Relaxed structures from a DFT study of these cases:
- a 2-atom Ru cluster on bare RuO2(110)
- a single Ru adatom on bare RuO2(110)
- a 3-atom Ru cluster on bare RuO2(110)
- a 4-atom Ru cluster on bare RuO2(110)
- a 5-atom Ru cluster on bare RuO2(110)
- a 6-atom Ru cluster on bare RuO2(110)

They can include metastable forms and reference structures, such as a clean host or a free molecule. Learned potentials proposed many of the starting structures, and made any amorphous part.

A slab (O72Ru37, net moment 3.2 μB), relaxed in PBEsol with the first 36 atoms held:
109
Lattice="11.253 0 0 -4.1649 10.4539 0 0 0 27.3" pbc="T T F"
O 0 0 2
O 8.684 1.742 2
O 6.114 3.484 2
O 3.544 5.227 2
O 0.975 6.969 2
O -1.595 8.711 2
O 2.367 0.725 3.229
Ru 4.342 0.871 3.229
Ru 9.968 0.871 3.229
O 6.316 1.017 3.229
O -0.202 2.467 3.229
Ru 1.772 2.613 3.229
Ru 7.399 2.613 3.229
O 3.747 2.759 3.229
O 8.481 4.21 3.229
Ru -0.797 4.356 3.229
Ru 4.829 4.356 3.229
O 1.177 4.502 3.229
O 5.912 5.952 3.229
Ru 2.259 6.098 3.229
Ru 7.886 6.098 3.229
O -1.393 6.244 3.229
O 3.342 7.694 3.229
Ru -0.31 7.84 3.229
Ru 5.316 7.84 3.229
O 7.291 7.986 3.229
O 0.772 9.437 3.229
Ru -2.88 9.582 3.229
Ru 2.747 9.582 3.229
O 4.721 9.728 3.229
O 0 0 4.457
O 8.684 1.742 4.457
O 6.114 3.484 4.457
O 3.544 5.227 4.457
O 0.975 6.969 4.457
O -1.595 8.711 4.457
O 4.328 0.86 5.109
O 1.764 2.605 5.11
O -0.805 4.346 5.109
O 7.882 6.089 5.11
O 5.315 7.83 5.107
O 2.748 9.575 5.103
Ru 3.051 1.733 6.32
Ru 0.481 3.478 6.318
Ru 9.165 5.218 6.317
Ru 6.598 6.961 6.318
Ru 4.031 8.704 6.308
Ru 1.454 10.448 6.309
O 1.966 0.127 6.383
O 6.707 1.599 6.363
Ru 8.674 1.734 6.399
O -0.606 1.868 6.39
O 4.138 3.342 6.368
Ru 6.106 3.477 6.401
O 8.074 3.612 6.383
O 1.568 5.084 6.369
Ru 3.537 5.219 6.397
O 5.505 5.356 6.381
O -0.998 6.822 6.367
Ru 0.967 6.961 6.404
O 2.935 7.1 6.384
O 7.689 8.562 6.366
Ru -1.595 8.701 6.395
O 0.37 8.844 6.383
O 5.117 10.31 6.36
Ru 7.085 10.441 6.386
O 4.367 0.901 7.535
O 1.775 2.622 7.531
O -0.805 4.354 7.539
O 7.883 6.094 7.538
O 5.319 7.842 7.533
O 2.755 9.594 7.513
O 8.646 1.724 8.324
O 6.093 3.462 8.324
O 3.522 5.203 8.319
O 0.961 6.938 8.334
O -1.599 8.675 8.325
O 7.031 10.416 8.323
O 2.295 0.784 9.35
Ru 1.737 2.656 9.418
Ru -0.825 4.365 9.408
Ru 7.867 6.067 9.402
Ru 5.298 7.822 9.398
Ru 2.751 9.559 9.371
Ru 4.366 0.85 9.47
O -0.21 2.503 9.544
O 8.478 4.215 9.542
O 5.91 5.957 9.538
O 3.356 7.698 9.515
O 0.818 9.417 9.495
Ru -2.952 9.518 9.537
Ru 9.953 0.875 9.616
O 6.27 0.969 9.631
Ru 7.381 2.608 9.619
O 3.708 2.736 9.594
Ru 4.802 4.345 9.621
O 1.128 4.503 9.594
Ru 2.258 6.095 9.615
O -1.441 6.227 9.595
Ru -0.312 7.836 9.622
O 7.259 7.926 9.587
O 4.7 9.694 9.58
O 0.002 0.036 10.701
O 8.685 1.759 10.703
O 6.095 3.482 10.697
O 3.541 5.238 10.725
O 0.987 6.986 10.679
O -1.557 8.703 10.952
Ru 2.763 0.146 11.096

A slab (O72Ru37, net moment 5.1 μB), relaxed in PBEsol with the first 36 atoms held:
109
Lattice="11.253 0 0 -4.1649 10.4539 0 0 0 27.3" pbc="T T F"
O 0 0 2
O 8.684 1.742 2
O 6.114 3.484 2
O 3.544 5.227 2
O 0.975 6.969 2
O -1.595 8.711 2
O 2.367 0.725 3.229
Ru 4.342 0.871 3.229
Ru 9.968 0.871 3.229
O 6.316 1.017 3.229
O -0.202 2.467 3.229
Ru 1.772 2.613 3.229
Ru 7.399 2.613 3.229
O 3.747 2.759 3.229
O 8.481 4.21 3.229
Ru -0.797 4.356 3.229
Ru 4.829 4.356 3.229
O 1.177 4.502 3.229
O 5.912 5.952 3.229
Ru 2.259 6.098 3.229
Ru 7.886 6.098 3.229
O -1.393 6.244 3.229
O 3.342 7.694 3.229
Ru -0.31 7.84 3.229
Ru 5.316 7.84 3.229
O 7.291 7.986 3.229
O 0.772 9.437 3.229
Ru -2.88 9.582 3.229
Ru 2.747 9.582 3.229
O 4.721 9.728 3.229
O 0 0 4.457
O 8.684 1.742 4.457
O 6.114 3.484 4.457
O 3.544 5.227 4.457
O 0.975 6.969 4.457
O -1.595 8.711 4.457
O 4.328 0.858 5.108
O 1.764 2.606 5.109
O -0.805 4.346 5.108
O 7.881 6.088 5.109
O 5.314 7.829 5.106
O 2.749 9.575 5.103
Ru 3.05 1.732 6.317
Ru 0.48 3.477 6.316
Ru 9.164 5.216 6.314
Ru 6.597 6.96 6.316
Ru 4.03 8.703 6.306
Ru 1.454 10.448 6.307
O 1.966 0.126 6.381
O 6.707 1.598 6.361
Ru 8.674 1.732 6.402
O -0.607 1.865 6.388
O 4.137 3.341 6.365
Ru 6.104 3.476 6.402
O 8.073 3.611 6.382
O 1.567 5.084 6.368
Ru 3.536 5.218 6.4
O 5.504 5.356 6.381
O -0.999 6.821 6.364
Ru 0.966 6.96 6.407
O 2.934 7.098 6.383
O 7.688 8.561 6.365
Ru -1.596 8.7 6.395
O 0.369 8.843 6.38
O 5.117 10.309 6.362
Ru 7.086 10.439 6.389
O 4.365 0.899 7.533
O 1.772 2.62 7.528
O -0.806 4.354 7.536
O 7.883 6.093 7.533
O 5.318 7.841 7.53
O 2.753 9.592 7.51
O 8.649 1.722 8.327
O 6.092 3.466 8.324
O 3.52 5.206 8.323
O 0.96 6.937 8.337
O -1.598 8.675 8.321
O 7.034 10.417 8.324
O 2.297 0.784 9.355
Ru 1.74 2.655 9.415
Ru -0.823 4.365 9.406
Ru 7.866 6.069 9.399
Ru 5.298 7.821 9.397
Ru 2.752 9.559 9.368
Ru 4.369 0.85 9.468
O -0.208 2.505 9.545
O 8.48 4.216 9.531
O 5.911 5.957 9.534
O 3.357 7.697 9.51
O 0.82 9.419 9.5
Ru -2.947 9.518 9.538
Ru 9.956 0.875 9.617
O 6.273 0.971 9.625
Ru 7.382 2.613 9.618
O 3.709 2.736 9.6
Ru 4.806 4.345 9.623
O 1.131 4.503 9.588
Ru 2.256 6.097 9.616
O -1.442 6.226 9.592
Ru -0.317 7.84 9.623
O 7.261 7.928 9.579
O 4.699 9.694 9.58
O 0 0.029 10.698
O 8.689 1.763 10.696
O 6.097 3.484 10.703
O 3.543 5.242 10.72
O 0.984 6.987 10.672
O -1.561 8.701 10.959
Ru 2.776 0.141 11.097

A slab (O72Ru37, net moment 8.5 μB), relaxed in r2SCAN+rVV10 with the first 36 atoms held:
109
Lattice="11.253 0 0 -4.1649 10.4539 0 0 0 27.3" pbc="T T F"
O 0 0 2
O 8.684 1.742 2
O 6.114 3.484 2
O 3.544 5.227 2
O 0.975 6.969 2
O -1.595 8.711 2
O 2.367 0.725 3.229
Ru 4.342 0.871 3.229
Ru 9.968 0.871 3.229
O 6.316 1.017 3.229
O -0.202 2.467 3.229
Ru 1.772 2.613 3.229
Ru 7.399 2.613 3.229
O 3.747 2.759 3.229
O 8.481 4.21 3.229
Ru -0.797 4.356 3.229
Ru 4.829 4.356 3.229
O 1.177 4.502 3.229
O 5.912 5.952 3.229
Ru 2.259 6.098 3.229
Ru 7.886 6.098 3.229
O -1.393 6.244 3.229
O 3.342 7.694 3.229
Ru -0.31 7.84 3.229
Ru 5.316 7.84 3.229
O 7.291 7.986 3.229
O 0.772 9.437 3.229
Ru -2.88 9.582 3.229
Ru 2.747 9.582 3.229
O 4.721 9.728 3.229
O 0 0 4.457
O 8.684 1.742 4.457
O 6.114 3.484 4.457
O 3.544 5.227 4.457
O 0.975 6.969 4.457
O -1.595 8.711 4.457
O 4.33 0.859 5.101
O 1.764 2.603 5.104
O -0.805 4.341 5.103
O 7.881 6.088 5.102
O 5.311 7.829 5.101
O 2.743 9.572 5.097
Ru 3.051 1.724 6.334
Ru 0.487 3.478 6.329
Ru 9.165 5.217 6.327
Ru 6.596 6.959 6.329
Ru 4.029 8.706 6.32
Ru 1.447 10.444 6.32
O 1.967 0.132 6.402
O 6.701 1.587 6.358
Ru 8.672 1.733 6.416
O -0.603 1.88 6.397
O 4.132 3.33 6.366
Ru 6.105 3.471 6.417
O 8.079 3.622 6.388
O 1.566 5.074 6.373
Ru 3.539 5.215 6.416
O 5.514 5.362 6.389
O -1.005 6.81 6.373
Ru 0.967 6.959 6.418
O 2.944 7.107 6.394
O 7.676 8.555 6.378
Ru -1.602 8.698 6.424
O 0.371 8.849 6.395
O 5.106 10.301 6.363
Ru 7.079 10.443 6.409
O 4.382 0.92 7.56
O 1.779 2.614 7.559
O -0.805 4.353 7.574
O 7.883 6.095 7.57
O 5.317 7.842 7.568
O 2.756 9.596 7.55
O 8.632 1.716 8.347
O 6.089 3.446 8.348
O 3.53 5.191 8.342
O -1.618 8.666 8.347
O 7.009 10.416 8.349
O 0.955 6.925 8.351
O 2.291 0.759 9.363
Ru 1.722 2.658 9.431
Ru -0.827 4.372 9.43
Ru 7.864 6.067 9.423
Ru 5.295 7.82 9.422
Ru 2.736 9.554 9.398
Ru 4.349 0.842 9.487
O 0.8 9.399 9.51
O -0.222 2.501 9.633
O 8.47 4.21 9.625
O 1.125 4.508 9.625
O 5.904 5.949 9.595
O 3.347 7.694 9.577
Ru -0.301 7.825 9.632
O 7.254 7.935 9.646
Ru -2.967 9.527 9.561
Ru 9.928 0.877 9.695
O 6.264 0.964 9.701
Ru 7.37 2.595 9.683
O 3.69 2.736 9.664
Ru 4.808 4.33 9.67
Ru 2.258 6.087 9.658
O -1.433 6.234 9.654
O 4.688 9.691 9.657
O 11.209 0.043 10.779
O 8.668 1.75 10.824
O 6.101 3.467 10.803
O 3.55 5.22 10.785
O 1 6.971 10.753
O -1.549 8.717 10.961
Ru 2.721 0.165 11.144

A slab (O72Ru37, net moment 6.4 μB), relaxed in RPBE with the first 36 atoms held:
109
Lattice="11.253 0 0 -4.1649 10.4539 0 0 0 27.3" pbc="T T F"
O 0 0 2
O 8.684 1.742 2
O 6.114 3.484 2
O 3.544 5.227 2
O 0.975 6.969 2
O -1.595 8.711 2
O 2.367 0.725 3.229
Ru 4.342 0.871 3.229
Ru 9.968 0.871 3.229
O 6.316 1.017 3.229
O -0.202 2.467 3.229
Ru 1.772 2.613 3.229
Ru 7.399 2.613 3.229
O 3.747 2.759 3.229
O 8.481 4.21 3.229
Ru -0.797 4.356 3.229
Ru 4.829 4.356 3.229
O 1.177 4.502 3.229
O 5.912 5.952 3.229
Ru 2.259 6.098 3.229
Ru 7.886 6.098 3.229
O -1.393 6.244 3.229
O 3.342 7.694 3.229
Ru -0.31 7.84 3.229
Ru 5.316 7.84 3.229
O 7.291 7.986 3.229
O 0.772 9.437 3.229
Ru -2.88 9.582 3.229
Ru 2.747 9.582 3.229
O 4.721 9.728 3.229
O 0 0 4.457
O 8.684 1.742 4.457
O 6.114 3.484 4.457
O 3.544 5.227 4.457
O 0.975 6.969 4.457
O -1.595 8.711 4.457
O 4.328 0.858 5.146
O 1.765 2.607 5.147
O -0.806 4.345 5.146
O 7.881 6.087 5.146
O 5.314 7.83 5.143
O 2.749 9.576 5.141
O 6.705 1.595 6.431
Ru 3.053 1.732 6.396
O 4.135 3.338 6.433
Ru 0.482 3.478 6.392
O 1.566 5.082 6.437
Ru 9.164 5.216 6.389
O -1.001 6.818 6.432
Ru 6.597 6.961 6.391
O 7.686 8.559 6.431
Ru 4.031 8.706 6.38
O 5.119 10.306 6.432
Ru 1.451 10.45 6.386
O 1.97 0.131 6.451
Ru 8.676 1.732 6.48
O -0.603 1.869 6.461
Ru 6.104 3.476 6.481
O 8.075 3.614 6.456
Ru 3.537 5.219 6.476
O 5.507 5.36 6.454
Ru 0.966 6.962 6.486
O 2.937 7.103 6.454
Ru -1.596 8.7 6.47
O 0.373 8.846 6.452
Ru 7.089 10.44 6.466
O 1.772 2.619 7.649
O 2.754 9.596 7.63
O 4.366 0.903 7.662
O -0.805 4.356 7.658
O 7.885 6.097 7.655
O 5.321 7.844 7.653
O 8.654 1.713 8.448
O 6.085 3.457 8.449
O 3.517 5.199 8.44
O -1.601 8.679 8.435
O 0.955 6.936 8.458
O 7.051 10.407 8.456
Ru 7.864 6.068 9.549
Ru 5.298 7.82 9.548
Ru 2.752 9.556 9.516
O 2.306 0.772 9.575
Ru 4.367 0.848 9.641
Ru 1.739 2.654 9.564
Ru -0.827 4.365 9.557
O -0.211 2.499 9.714
O 8.474 4.211 9.696
O 5.909 5.955 9.7
O 3.353 7.691 9.674
O 0.817 9.416 9.658
Ru -2.933 9.52 9.728
Ru 9.957 0.87 9.807
O 6.279 0.967 9.808
Ru 7.383 2.607 9.791
O 3.703 2.737 9.794
Ru 4.801 4.346 9.807
O 1.127 4.504 9.76
Ru 2.255 6.092 9.791
O -1.445 6.23 9.777
Ru -0.324 7.846 9.794
O 7.264 7.931 9.764
O 4.698 9.693 9.771
O 11.241 0.019 10.923
O 8.691 1.762 10.919
O 6.1 3.489 10.914
O 3.542 5.247 10.946
O 0.983 6.991 10.875
O -1.552 8.69 11.215
Ru 2.795 0.143 11.363

A slab (O72Ru38, net moment 1.9 μB), relaxed in PBEsol with the first 36 atoms held:
110
Lattice="11.253 0 0 -4.1649 10.4539 0 0 0 27.3" pbc="T T F"
O 0 0 2
O 8.684 1.742 2
O 6.114 3.484 2
O 3.544 5.227 2
O 0.975 6.969 2
O -1.595 8.711 2
O 2.367 0.725 3.229
Ru 4.342 0.871 3.229
Ru 9.968 0.871 3.229
O 6.316 1.017 3.229
O -0.202 2.467 3.229
Ru 1.772 2.613 3.229
Ru 7.399 2.613 3.229
O 3.747 2.759 3.229
O 8.481 4.21 3.229
Ru -0.797 4.356 3.229
Ru 4.829 4.356 3.229
O 1.177 4.502 3.229
O 5.912 5.952 3.229
Ru 2.259 6.098 3.229
Ru 7.886 6.098 3.229
O -1.393 6.244 3.229
O 3.342 7.694 3.229
Ru -0.31 7.84 3.229
Ru 5.316 7.84 3.229
O 7.291 7.986 3.229
O 0.772 9.437 3.229
Ru -2.88 9.582 3.229
Ru 2.747 9.582 3.229
O 4.721 9.728 3.229
O 0 0 4.457
O 8.684 1.742 4.457
O 6.114 3.484 4.457
O 3.544 5.227 4.457
O 0.975 6.969 4.457
O -1.595 8.711 4.457
O 4.345 0.884 5.104
O 1.777 2.627 5.108
O -0.786 4.366 5.108
O 7.897 6.11 5.107
O 5.33 7.863 5.111
O 2.762 9.598 5.111
Ru 5.637 0.013 6.308
Ru 3.061 1.752 6.311
Ru 0.495 3.498 6.319
Ru -2.073 5.235 6.31
Ru 6.603 6.992 6.32
Ru 4.048 8.715 6.325
Ru 0.004 0.017 6.39
O 1.973 0.15 6.358
O 6.722 1.617 6.396
Ru 8.69 1.756 6.397
O -0.594 1.894 6.365
O 4.156 3.358 6.387
Ru 6.123 3.502 6.402
O 8.089 3.635 6.354
O 1.586 5.103 6.385
Ru 3.555 5.239 6.395
O 5.522 5.379 6.357
O -0.983 6.846 6.388
Ru 0.988 6.983 6.4
O 2.954 7.114 6.359
O 7.694 8.591 6.396
Ru -1.583 8.726 6.395
O 0.386 8.861 6.35
O 5.125 10.326 6.395
O 4.331 0.867 7.525
O 1.774 2.617 7.535
O -0.791 4.362 7.54
O 7.884 6.094 7.513
O 2.722 9.548 7.517
O 5.307 7.801 7.558
O 0.05 0.064 8.34
O 8.711 1.834 8.33
O 6.133 3.558 8.338
O 3.581 5.275 8.316
O 1.016 7.015 8.323
O -1.529 8.756 8.316
O 4.729 9.745 9.292
Ru 4.329 0.931 9.389
Ru 1.806 2.659 9.398
Ru -0.76 4.404 9.409
Ru 7.92 6.113 9.372
Ru 2.681 9.611 9.438
Ru 10.044 0.977 9.511
O 6.262 1.065 9.493
O 3.743 2.794 9.522
O 1.198 4.521 9.526
O -1.385 6.251 9.505
O 7.358 7.966 9.471
O 2.38 0.779 9.62
O -0.143 2.546 9.612
Ru 7.399 2.672 9.614
O 8.535 4.258 9.591
Ru 4.842 4.414 9.626
Ru 2.309 6.138 9.612
O 3.39 7.748 9.618
Ru -0.293 7.857 9.615
Ru 5.362 7.878 9.561
O 0.785 9.506 9.641
Ru -2.818 9.57 9.595
O 5.968 6.015 9.664
O 6.095 3.494 10.689
O 3.566 5.26 10.748
O 0.984 6.965 10.677
O -1.585 8.683 10.734
O 6.997 10.251 10.804
Ru 8.39 0.028 11.035
O 8.691 1.898 10.978
Ru 5.836 8.992 11.646

A slab (O72Ru38, net moment 3.6 μB), relaxed in PBEsol with the first 36 atoms held:
110
Lattice="11.253 0 0 -4.1649 10.4539 0 0 0 27.3" pbc="T T F"
O 0 0 2
O 8.684 1.742 2
O 6.114 3.484 2
O 3.544 5.227 2
O 0.975 6.969 2
O -1.595 8.711 2
O 2.367 0.725 3.229
Ru 4.342 0.871 3.229
Ru 9.968 0.871 3.229
O 6.316 1.017 3.229
O -0.202 2.467 3.229
Ru 1.772 2.613 3.229
Ru 7.399 2.613 3.229
O 3.747 2.759 3.229
O 8.481 4.21 3.229
Ru -0.797 4.356 3.229
Ru 4.829 4.356 3.229
O 1.177 4.502 3.229
O 5.912 5.952 3.229
Ru 2.259 6.098 3.229
Ru 7.886 6.098 3.229
O -1.393 6.244 3.229
O 3.342 7.694 3.229
Ru -0.31 7.84 3.229
Ru 5.316 7.84 3.229
O 7.291 7.986 3.229
O 0.772 9.437 3.229
Ru -2.88 9.582 3.229
Ru 2.747 9.582 3.229
O 4.721 9.728 3.229
O 0 0 4.457
O 8.684 1.742 4.457
O 6.114 3.484 4.457
O 3.544 5.227 4.457
O 0.975 6.969 4.457
O -1.595 8.711 4.457
O 4.329 0.877 5.109
O 1.775 2.615 5.114
O -0.792 4.352 5.112
O 7.908 6.087 5.1
O 5.314 7.839 5.097
O 2.737 9.595 5.105
Ru 5.618 0.006 6.316
Ru 3.056 1.746 6.323
Ru 0.49 3.483 6.331
Ru -2.075 5.222 6.316
Ru 6.612 6.964 6.289
Ru 4.025 8.716 6.292
Ru 0.004 -0.001 6.386
O 1.973 0.14 6.364
O 6.711 1.608 6.381
Ru 8.678 1.746 6.394
O -0.603 1.881 6.376
O 4.149 3.346 6.38
Ru 6.112 3.488 6.421
O 8.078 3.626 6.378
O 1.58 5.087 6.381
Ru 3.551 5.226 6.398
O 5.518 5.365 6.371
O -0.999 6.837 6.371
Ru 0.971 6.967 6.396
O 2.941 7.108 6.373
O 7.69 8.574 6.364
Ru -1.597 8.716 6.408
O 0.373 8.848 6.381
O 5.119 10.32 6.37
O 7.896 6.096 7.523
O 5.339 7.841 7.476
O 2.735 9.604 7.517
O 4.335 0.873 7.551
O 1.766 2.614 7.557
O -0.786 4.351 7.555
O 0.054 -0.001 8.305
O 8.656 1.78 8.319
O 3.564 5.2 8.32
O 0.912 6.952 8.313
O -1.599 8.735 8.346
O 6.1 3.483 8.376
O 3.323 7.683 9.264
O 4.724 9.706 9.297
Ru 4.306 0.906 9.43
Ru 1.796 2.607 9.427
Ru -0.789 4.355 9.432
Ru 7.931 6.059 9.393
Ru 5.406 7.803 9.367
Ru 2.701 9.599 9.435
Ru 10.029 0.946 9.501
Ru 2.221 6.046 9.546
O 5.994 5.957 9.55
O 7.297 7.934 9.545
O 2.352 0.745 9.647
O 6.255 0.988 9.589
O -0.166 2.505 9.579
Ru 7.378 2.574 9.642
O 3.726 2.792 9.647
O 8.522 4.189 9.606
O 1.171 4.461 9.6
O -1.383 6.214 9.582
Ru -0.303 7.858 9.617
O 0.777 9.491 9.604
Ru -2.914 9.575 9.635
Ru 4.837 4.415 9.656
O 6.113 3.492 10.694
O 1.036 7.041 10.696
O -1.617 8.69 10.682
O 8.62 1.484 10.82
O 6.913 10.313 10.804
O 3.688 5.617 10.882
Ru 3.732 7.707 11.13
Ru 4.783 9.869 11.188

A slab (O72Ru38, net moment 2.8 μB), relaxed in PBEsol with the first 36 atoms held:
110
Lattice="11.253 0 0 -4.1649 10.4539 0 0 0 27.3" pbc="T T F"
O 0 0 2
O 8.684 1.742 2
O 6.114 3.484 2
O 3.544 5.227 2
O 0.975 6.969 2
O -1.595 8.711 2
O 2.367 0.725 3.229
Ru 4.342 0.871 3.229
Ru 9.968 0.871 3.229
O 6.316 1.017 3.229
O -0.202 2.467 3.229
Ru 1.772 2.613 3.229
Ru 7.399 2.613 3.229
O 3.747 2.759 3.229
O 8.481 4.21 3.229
Ru -0.797 4.356 3.229
Ru 4.829 4.356 3.229
O 1.177 4.502 3.229
O 5.912 5.952 3.229
Ru 2.259 6.098 3.229
Ru 7.886 6.098 3.229
O -1.393 6.244 3.229
O 3.342 7.694 3.229
Ru -0.31 7.84 3.229
Ru 5.316 7.84 3.229
O 7.291 7.986 3.229
O 0.772 9.437 3.229
Ru -2.88 9.582 3.229
Ru 2.747 9.582 3.229
O 4.721 9.728 3.229
O 0 0 4.457
O 8.684 1.742 4.457
O 6.114 3.484 4.457
O 3.544 5.227 4.457
O 0.975 6.969 4.457
O -1.595 8.711 4.457
O 4.326 0.882 5.105
O 1.771 2.615 5.114
O -0.795 4.355 5.114
O 7.903 6.087 5.106
O 5.323 7.836 5.101
O 2.741 9.587 5.101
Ru 5.618 0.006 6.304
Ru 3.053 1.745 6.321
Ru 0.488 3.485 6.334
Ru -2.078 5.224 6.322
Ru 6.611 6.963 6.304
Ru 4.032 8.711 6.291
O 1.975 0.135 6.372
O 6.712 1.606 6.373
Ru 8.679 1.746 6.391
O -0.601 1.879 6.379
O 4.15 3.343 6.372
Ru 6.114 3.485 6.417
O 8.079 3.627 6.372
O 1.576 5.09 6.379
Ru 3.55 5.223 6.391
O 5.516 5.363 6.373
O -1 6.834 6.372
Ru 0.97 6.973 6.391
O 2.942 7.104 6.37
O 7.692 8.572 6.373
Ru -1.595 8.711 6.417
O 0.372 8.851 6.373
O 5.122 10.319 6.37
Ru -4.159 10.45 6.391
O 4.335 0.876 7.541
O 7.894 6.093 7.542
O 5.331 7.831 7.494
O 2.733 9.593 7.493
O 1.764 2.619 7.557
O -0.789 4.35 7.557
O 8.656 1.79 8.31
O 3.572 5.178 8.31
O 0.92 6.976 8.31
O -4.11 10.446 8.31
O 6.114 3.484 8.37
O -1.595 8.711 8.37
O 3.341 7.693 9.249
O 4.721 9.727 9.253
Ru 4.288 0.908 9.418
Ru 1.783 2.606 9.433
Ru -0.809 4.363 9.433
Ru 7.94 6.061 9.418
Ru 5.377 7.799 9.398
Ru 2.686 9.623 9.397
Ru 10.021 0.948 9.503
Ru 2.207 6.021 9.503
O 2.332 0.741 9.639
O 6.248 0.992 9.575
O -0.177 2.505 9.576
Ru 7.384 2.565 9.643
O 3.719 2.787 9.639
O 8.509 4.182 9.64
Ru 4.843 4.404 9.643
O 1.151 4.464 9.576
O 5.98 5.976 9.575
O -1.356 6.228 9.64
Ru -0.27 7.871 9.643
O 7.293 7.914 9.576
O 0.77 9.509 9.575
Ru -2.918 9.552 9.643
O 6.113 3.484 10.694
O -1.595 8.711 10.694
O 8.604 1.449 10.791
O 3.624 5.52 10.788
O 1.218 7.152 10.789
O 6.849 10.273 10.789
Ru 3.359 7.722 11.143
Ru 4.707 9.715 11.148

A slab (O72Ru38, net moment 7.1 μB), relaxed in PBEsol with the first 36 atoms held:
110
Lattice="11.253 0 0 -4.1649 10.4539 0 0 0 27.3" pbc="T T F"
O 0 0 2
O 8.684 1.742 2
O 6.114 3.484 2
O 3.544 5.227 2
O 0.975 6.969 2
O -1.595 8.711 2
O 2.367 0.725 3.229
Ru 4.342 0.871 3.229
Ru 9.968 0.871 3.229
O 6.316 1.017 3.229
O -0.202 2.467 3.229
Ru 1.772 2.613 3.229
Ru 7.399 2.613 3.229
O 3.747 2.759 3.229
O 8.481 4.21 3.229
Ru -0.797 4.356 3.229
Ru 4.829 4.356 3.229
O 1.177 4.502 3.229
O 5.912 5.952 3.229
Ru 2.259 6.098 3.229
Ru 7.886 6.098 3.229
O -1.393 6.244 3.229
O 3.342 7.694 3.229
Ru -0.31 7.84 3.229
Ru 5.316 7.84 3.229
O 7.291 7.986 3.229
O 0.772 9.437 3.229
Ru -2.88 9.582 3.229
Ru 2.747 9.582 3.229
O 4.721 9.728 3.229
O 0 0 4.457
O 8.684 1.742 4.457
O 6.114 3.484 4.457
O 3.544 5.227 4.457
O 0.975 6.969 4.457
O -1.595 8.711 4.457
O 4.342 0.872 5.108
O 1.772 2.614 5.108
O -0.797 4.354 5.108
O 7.885 6.098 5.109
O 5.317 7.84 5.108
O 2.748 9.583 5.108
Ru 5.627 0 6.313
Ru 3.055 1.742 6.314
Ru 0.489 3.485 6.315
Ru -2.082 5.227 6.313
Ru 6.601 6.971 6.315
Ru 4.032 8.71 6.314
Ru -0.001 0.001 6.402
O 1.967 0.137 6.378
O 6.715 1.605 6.374
Ru 8.684 1.742 6.394
O -0.601 1.879 6.374
O 4.146 3.348 6.374
Ru 6.114 3.484 6.394
O 8.083 3.622 6.374
O 1.578 5.09 6.378
Ru 3.546 5.226 6.402
O 5.513 5.363 6.374
O -0.994 6.832 6.371
Ru 0.974 6.97 6.399
O 2.944 7.104 6.378
O 7.689 8.576 6.378
Ru -1.594 8.711 6.399
O 0.374 8.848 6.37
O 5.12 10.318 6.374
O 4.341 0.871 7.526
O 1.773 2.614 7.532
O -0.797 4.356 7.528
O 7.886 6.098 7.528
O 5.317 7.841 7.532
O 2.747 9.581 7.527
O 8.705 1.726 8.32
O 6.092 3.498 8.32
O 3.541 5.23 8.343
O 0.974 6.971 8.32
O -1.593 8.711 8.32
O -4.16 10.452 8.343
Ru 4.344 0.872 9.392
Ru 1.774 2.614 9.398
Ru -0.798 4.356 9.393
Ru 7.887 6.098 9.393
Ru 5.317 7.841 9.398
Ru 2.747 9.585 9.392
O 6.302 0.996 9.496
O -0.186 2.488 9.548
Ru 7.4 2.615 9.527
O 8.497 4.232 9.509
O 5.925 5.975 9.548
O 0.792 9.465 9.549
O 2.391 0.752 9.557
Ru 9.99 0.857 9.602
O 3.733 2.74 9.55
Ru 4.809 4.371 9.602
O 1.156 4.476 9.556
Ru 2.246 6.109 9.622
O -1.41 6.218 9.55
O 3.358 7.725 9.557
Ru -0.309 7.841 9.624
O 7.275 7.957 9.556
Ru -2.865 9.574 9.622
O 4.709 9.709 9.55
O 3.528 5.238 10.686
O 0.969 6.974 10.719
O -1.588 8.708 10.718
O -4.148 10.442 10.686
O 8.676 1.768 10.844
O 6.14 3.487 10.844
Ru 7.366 2.565 12.017
Ru 7.177 2.287 14.035
